Relaxed structures: Cmcm YGe(001) on Cmcm ZrSi(010)

5 cells of YGe(001) on 8 of ZrSi(010), with [010] along [10-1]; the film is strained by −0.4% and −0.8% in the plane and +0.6% along its normal. The learned potential PET-MAD placed the film on the substrate, for up to three pairs of terminations. DFT then relaxed up to 6 Å on each side of the interface, with the rest of the substrate held and the rest of the film rigid, and the same atoms of each slab alone.

The interface (30 Ge, 48 Si, 30 Y and 48 Zr atoms), relaxed in r2SCAN+rVV10:
156
Lattice="-7.5011 7.5257 0 -11.2517 -3.7628 0 0 0 40.32" pbc="T T F"
Si -14.066 -0.002 7.428
Si -10.316 -0.002 7.428
Si -6.565 -0.002 7.428
Si -2.815 -0.002 7.428
Si -17.817 3.761 7.428
Si -14.066 3.761 7.428
Si -10.316 3.761 7.428
Si -6.565 3.761 7.428
Zr -12.191 -1.883 7.941
Zr -8.441 -1.883 7.941
Zr -15.942 1.88 7.941
Zr -12.191 1.88 7.941
Zr -8.441 1.88 7.941
Zr -4.69 1.88 7.941
Zr -12.191 5.642 7.941
Zr -8.441 5.642 7.941
Zr -14.065 0 10.126
Zr -10.314 0 10.126
Zr -6.564 0 10.126
Zr -2.813 0 10.126
Zr -17.815 3.762 10.126
Zr -14.065 3.762 10.126
Zr -10.314 3.762 10.126
Zr -6.564 3.762 10.126
Si -12.19 -1.88 10.727
Si -8.439 -1.88 10.727
Si -15.941 1.882 10.727
Si -12.19 1.882 10.727
Si -8.44 1.882 10.727
Si -4.689 1.882 10.727
Si -12.19 5.645 10.727
Si -8.44 5.645 10.727
Si -10.314 -1.881 12.288
Si -6.563 -1.881 12.288
Si -14.065 1.881 12.288
Si -10.314 1.881 12.288
Si -6.563 1.881 12.288
Si -2.813 1.881 12.288
Si -10.314 5.644 12.288
Si -6.563 5.644 12.288
Zr -12.189 0 12.96
Zr -8.439 0 12.96
Zr -4.688 0 12.96
Zr -0.938 0 12.96
Zr -15.94 3.763 12.96
Zr -12.189 3.763 12.96
Zr -8.439 3.763 12.96
Zr -4.688 3.763 12.96
Zr -10.314 -1.881 15.038
Zr -6.563 -1.881 15.038
Zr -14.065 1.881 15.038
Zr -10.314 1.881 15.038
Zr -6.563 1.881 15.038
Zr -2.813 1.881 15.038
Zr -10.314 5.644 15.038
Zr -6.563 5.644 15.038
Si -12.189 0 15.71
Si -8.439 0 15.71
Si -4.688 0 15.71
Si -0.938 0 15.71
Si -15.94 3.763 15.71
Si -12.189 3.763 15.71
Si -8.439 3.763 15.71
Si -4.688 3.763 15.71
Si -2.808 -0.016 17.249
Si -14.055 0.014 17.285
Si -10.317 0 17.288
Si -6.568 -0.017 17.288
Si -17.82 3.754 17.28
Si -14.068 3.766 17.294
Si -10.305 3.778 17.272
Si -6.569 3.774 17.323
Zr -4.683 1.876 17.814
Zr -12.189 -1.882 17.946
Zr -8.459 -1.894 17.931
Zr -15.943 1.88 17.919
Zr -12.174 1.905 17.923
Zr -8.437 1.884 17.909
Zr -12.194 5.631 17.948
Zr -8.436 5.649 17.982
Zr -10.323 -0.001 20.049
Zr -2.791 -0.048 19.953
Zr -17.873 3.79 20.028
Zr -10.336 3.772 20.009
Zr -14.1 0.031 20.067
Zr -6.554 0.011 20.068
Zr -14.057 3.78 20.059
Zr -6.51 3.718 20.165
Si -4.637 1.839 20.386
Si -15.956 1.938 20.632
Si -8.461 1.875 20.618
Si -8.433 -1.886 20.661
Si -12.291 -1.825 20.741
Si -12.195 1.892 20.652
Si -8.415 5.535 20.838
Si -12.186 5.718 20.799
Ge -1.355 -0.09 22.327
Ge -10.236 -1.849 22.417
Ge -12.099 3.761 22.422
Ge -15.235 0.521 22.725
Ge -7.008 1.216 22.701
Y -3.906 1.187 22.935
Y -6.769 -1.822 22.982
Y -12.217 0.266 22.988
Y -17.383 2.551 23.033
Y -9.04 3.323 23.012
Y -8.892 0.069 24.881
Y -14.086 2.399 24.867
Y -5.876 3.118 24.887
Y -11.107 5.335 24.894
Y -11.831 -2.9 24.958
Ge -13.971 -0.825 25.005
Ge -5.658 -0.054 24.988
Ge -10.939 2.134 24.963
Ge -16.151 4.446 24.967
Ge -7.998 5.199 24.984
Y -6.732 -2.019 26.938
Ge -9.911 -1.839 26.934
Y -12 0.234 26.943
Ge -15.188 0.434 26.915
Y -3.743 0.982 26.943
Ge -6.938 1.17 26.921
Y -17.248 2.491 26.942
Y -9.006 3.227 26.948
Ge -12.18 3.426 26.907
Ge -9.182 6.427 26.918
Y -11.784 -2.984 28.947
Ge -13.864 -0.899 28.932
Ge -5.613 -0.147 28.932
Y -8.784 0.026 28.947
Ge -10.864 2.111 28.932
Y -14.034 2.284 28.947
Y -5.783 3.037 28.947
Ge -16.115 4.369 28.932
Ge -7.863 5.121 28.932
Y -11.034 5.294 28.947
Y -6.723 -2.043 30.97
Ge -9.888 -1.876 30.965
Y -11.973 0.215 30.97
Ge -15.138 0.382 30.965
Y -3.722 0.967 30.97
Ge -6.887 1.134 30.965
Y -17.224 2.472 30.97
Y -8.973 3.225 30.97
Ge -12.138 3.392 30.965
Ge -9.138 6.402 30.965
Y -11.762 -3.008 32.935
Y -8.762 0.003 32.935
Y -14.013 2.26 32.935
Y -5.761 3.013 32.935
Y -11.012 5.271 32.935
Ge -14.024 -0.737 32.98
Ge -5.773 0.016 32.98
Ge -11.024 2.274 32.98
Ge -16.274 4.531 32.98
Ge -8.023 5.284 32.98

The strained slab of Cmcm YGe(001) alone (30 Ge and 30 Y atoms), relaxed in r2SCAN+rVV10:
60
Lattice="-7.5011 7.5257 0 -11.2517 -3.7628 0 0 0 24" pbc="T T F"
Ge -9.799 -1.997 6.95
Ge -15.05 0.261 6.95
Ge -6.799 1.013 6.95
Ge -12.049 3.271 6.95
Ge -9.049 6.281 6.95
Y -6.795 -1.988 7.035
Y -12.046 0.27 7.035
Y -3.795 1.023 7.035
Y -17.297 2.528 7.035
Y -9.046 3.28 7.035
Y -11.86 -2.929 8.98
Ge -13.96 -0.813 8.979
Ge -5.709 -0.061 8.979
Y -8.859 0.081 8.98
Ge -10.96 2.197 8.979
Y -14.11 2.339 8.98
Y -5.859 3.091 8.98
Ge -16.21 4.455 8.979
Ge -7.959 5.207 8.979
Y -11.11 5.349 8.98
Y -6.799 -1.989 11.007
Ge -9.995 -1.795 11.016
Y -12.05 0.269 11.007
Ge -15.246 0.463 11.016
Y -3.798 1.022 11.007
Ge -6.995 1.215 11.016
Y -17.3 2.527 11.007
Y -9.049 3.279 11.007
Ge -12.246 3.473 11.016
Ge -9.245 6.483 11.016
Y -11.868 -2.917 12.987
Ge -13.948 -0.833 12.972
Ge -5.697 -0.08 12.972
Y -8.868 0.093 12.987
Ge -10.948 2.178 12.972
Y -14.119 2.351 12.987
Y -5.867 3.103 12.987
Ge -16.199 4.435 12.972
Ge -7.948 5.188 12.972
Y -11.118 5.361 12.987
Y -6.807 -1.976 15.01
Ge -9.972 -1.809 15.005
Y -12.058 0.281 15.01
Ge -15.223 0.448 15.005
Y -3.806 1.034 15.01
Ge -6.971 1.201 15.005
Y -17.308 2.539 15.01
Y -9.057 3.292 15.01
Ge -12.222 3.459 15.005
Ge -9.222 6.469 15.005
Y -11.847 -2.941 16.975
Ge -8.857 -2.928 17.02
Ge -14.108 -0.67 17.02
Y -8.846 0.069 16.975
Ge -5.857 0.083 17.02
Y -14.097 2.327 16.975
Ge -11.108 2.34 17.02
Y -5.846 3.08 16.975
Y -11.097 5.337 16.975
Ge -8.107 5.351 17.02
